Hexagonal SnHg2F6 from first principles

SnHg2F6 was built from SnZn2F6 (P-62m; itself a randomly generated crystal) by replacing Zn by Hg.

r2SCAN: meta-GGA DFT (VASP), gave the structure
PBEsol: plane-wave DFT (VASP), relaxed for itself
SevenNet-0: machine-learned potential, relaxed for itself

Computing times, on virtual CPUs of a shared Intel Xeon server
Method | k-points | One run
r2SCAN (VASP) | 7×7×6 | 7 min on 2 CPUs
PBEsol (VASP) | 7×7×6 | 3.4 min on 1 CPU
SCAN (VASP) | 7×7×6 | 12 min on 1 CPU
SevenNet-0 | n/a | under 1 s on 1 CPU
One run is the wall time to compute the 9-atom cell from scratch, at fixed geometry with those k-points, plus any analysis of its bands, orbitals and charges, which differs between methods.

A machine-learned potential finds that this structure, once disturbed, distorts and gains at least 154 meV per atom. The density of states is a broadened average over interpolated bands, and can be 20% or more from the value at the Fermi level itself.

data_SnHg2F6
_symmetry_space_group_name_H-M 'P-62m'
_symmetry_Int_Tables_number 189
_cell_length_a 5.173
_cell_length_b 5.173
_cell_length_c 6.248
_cell_angle_alpha 90
_cell_angle_beta 90
_cell_angle_gamma 120
loop_
_atom_site_label
_atom_site_fract_x
_atom_site_fract_y
_atom_site_fract_z
F1 0 0.7028 0.2946
Hg1 0.3333 0.6667 0
Sn1 0 0 0.5

Property | Method and value
Formation energy (eV/atom) | r2SCAN gives −1.924, PBEsol gives −1.743, SevenNet-0 gives −1.744
Volume per atom (Å³) | r2SCAN gives 16.09, PBEsol gives 16.08, SevenNet-0 gives 17.00
Density of states at E_F (states/eV per atom) | r2SCAN gives 0.09, PBEsol gives 0.13

It has no band gap in r2SCAN, and the states at the Fermi level are mainly Hg s and F p.

At 0 K, SevenNet-0 finds it unstable, with imaginary vibration at the zone centre (down to 26i cm⁻¹).